Relaxed structures from a DFT study of these cases:
- MoCl5 adsorbed on a full inhibitor layer of 3-hexyne (bound by hexyne → C6H9* + ½ H2; 3.2 per nm²) on bare Ru(0001)
- the reaction MoCl5 → MoCl4* + Cl* at a full inhibitor layer of 3-hexyne (bound by hexyne → C6H9* + ½ H2; 3.2 per nm²) on bare Ru(0001)
- MoCl5 adsorbed on a full inhibitor layer of 3-hexyne (bound by hexyne → C6H9* + ½ H2; 3.2 per nm²), less one molecule per cell, on bare Ru(0001)
- the reaction MoCl5 → MoCl4* + Cl* at a full inhibitor layer of 3-hexyne (bound by hexyne → C6H9* + ½ H2; 3.2 per nm²), less one molecule per cell, on bare Ru(0001)

They can include metastable forms and reference structures, such as a clean host or a free molecule. Learned potentials proposed many of the starting structures, and made any amorphous part.

A slab (C24H36Ru100), relaxed in r2SCAN+rVV10 with the first 50 atoms held:
160
Lattice="13.485 0 0 -6.7425 11.6784 0 0 0 25" pbc="T T F"
Ru 0 1.557 6
Ru 2.697 1.557 6
Ru 5.394 1.557 6
Ru 8.091 1.557 6
Ru 10.788 1.557 6
Ru -1.349 3.893 6
Ru 1.348 3.893 6
Ru 4.045 3.893 6
Ru 6.742 3.893 6
Ru 9.439 3.893 6
Ru -2.697 6.229 6
Ru 0 6.229 6
Ru 2.697 6.229 6
Ru 5.394 6.229 6
Ru 8.091 6.229 6
Ru -4.046 8.564 6
Ru -1.349 8.564 6
Ru 1.348 8.564 6
Ru 4.045 8.564 6
Ru 6.742 8.564 6
Ru -5.394 10.9 6
Ru -2.697 10.9 6
Ru 0 10.9 6
Ru 2.697 10.9 6
Ru 5.394 10.9 6
Ru 1.348 0.779 8.126
Ru 4.045 0.779 8.126
Ru 6.742 0.779 8.126
Ru 9.439 0.779 8.126
Ru 12.136 0.779 8.126
Ru 0 3.114 8.126
Ru 2.697 3.114 8.126
Ru 5.394 3.114 8.126
Ru 8.091 3.114 8.126
Ru 10.788 3.114 8.126
Ru -1.349 5.45 8.126
Ru 1.348 5.45 8.126
Ru 4.045 5.45 8.126
Ru 6.742 5.45 8.126
Ru 9.439 5.45 8.126
Ru -2.697 7.786 8.126
Ru 0 7.786 8.126
Ru 2.697 7.786 8.126
Ru 5.394 7.786 8.126
Ru 8.091 7.786 8.126
Ru -4.046 10.121 8.126
Ru -1.349 10.121 8.126
Ru 1.348 10.121 8.126
Ru 4.045 10.121 8.126
Ru 6.742 10.121 8.126
Ru 10.788 1.555 10.231
Ru -1.355 3.89 10.239
Ru 1.343 3.896 10.237
Ru 4.044 3.88 10.222
Ru 6.751 3.899 10.236
Ru 9.438 3.904 10.227
Ru 2.709 6.207 10.237
Ru -4.046 8.56 10.216
Ru 1.353 8.564 10.233
Ru 4.034 8.558 10.24
Ru 6.733 8.57 10.244
Ru -2.706 10.892 10.238
Ru -0.002 10.914 10.246
Ru 5.39 10.895 10.242
Ru -0.012 1.548 10.253
Ru 2.69 1.56 10.257
Ru 5.392 1.559 10.262
Ru 8.098 1.564 10.252
Ru -2.691 6.237 10.257
Ru -0.001 6.242 10.255
Ru 5.381 6.223 10.253
Ru 8.101 6.241 10.262
Ru -1.335 8.576 10.251
Ru -5.383 10.89 10.255
Ru 2.697 10.915 10.254
Ru 1.355 0.745 12.298
Ru 6.806 0.773 12.3
Ru 8.064 3.147 12.286
Ru 10.737 3.197 12.34
Ru -1.314 5.464 12.294
Ru 1.324 5.451 12.274
Ru 6.756 5.452 12.288
Ru 2.676 7.713 12.347
Ru 5.424 7.767 12.293
Ru 6.72 10.14 12.286
Ru -1.339 10.183 12.284
Ru 12.14 0.73 12.391
Ru 4.059 0.831 12.365
Ru 9.431 0.821 12.368
Ru 0.013 3.136 12.385
Ru 2.619 3.068 12.362
Ru 5.498 3.068 12.362
Ru 4.054 5.454 12.377
Ru 9.445 5.504 12.371
Ru -2.603 7.753 12.366
Ru -0.015 7.793 12.365
Ru 8.009 7.765 12.358
Ru -4.036 10.144 12.375
Ru 4.072 10.091 12.398
Ru 1.305 10.178 12.361
C 12.132 2.262 13.821
C 4.082 3.768 13.753
C -4.035 8.465 13.755
C 2.651 9.235 13.801
C 10.824 1.728 13.873
C 4.056 2.346 13.892
C -4.052 7.044 13.902
C 1.366 8.645 13.858
C -0.358 2.992 14.542
C 4.088 4.991 14.508
C -3.975 9.694 14.504
C 3.759 9.732 14.546
H 4.866 7.875 14.733
H -1.463 4.836 14.763
H 1.968 5.142 14.822
H -2.996 9.904 14.939
H 7.403 9.938 14.863
H 0.439 2.397 14.988
H 5.049 5.253 14.953
H 3.59 10.677 15.05
H 9.312 0.779 15.088
H 7.454 5.476 15.119
H -0.157 7.707 15.071
H -0.54 10.194 15.135
H 3.84 0.678 15.234
C 10.139 1.491 15.211
C 0.679 8.405 15.194
H 6.252 1.349 15.268
C 4.123 1.734 15.28
C -0.759 4.212 15.332
H 9.913 5.506 15.329
C 9.371 6.455 15.3
C 4.642 8.783 15.314
C 2.901 5.364 15.353
C -5.129 10.151 15.359
H 9.656 2.436 15.49
H -5.086 11.23 15.535
H 0.103 4.829 15.587
H 2.911 6.429 15.584
H 5.587 9.253 15.585
H 7.345 7.145 15.689
C 7.932 6.227 15.759
C 0.175 9.708 15.807
C 5.516 1.868 15.89
H 3.381 2.237 15.912
H 5.817 2.917 15.949
H 1.395 7.922 15.869
H 11.721 0.207 15.97
H -3.604 7.144 15.987
H 0.998 10.41 15.964
H 4.155 8.456 16.243
C 11.089 1.029 16.314
H -1.261 3.939 16.271
H 2.889 4.809 16.302
H -5.134 9.647 16.336
H 11.752 1.836 16.624
H 7.907 5.868 16.791
H -0.314 9.52 16.766
H 5.542 1.439 16.894
H 10.528 0.693 17.189
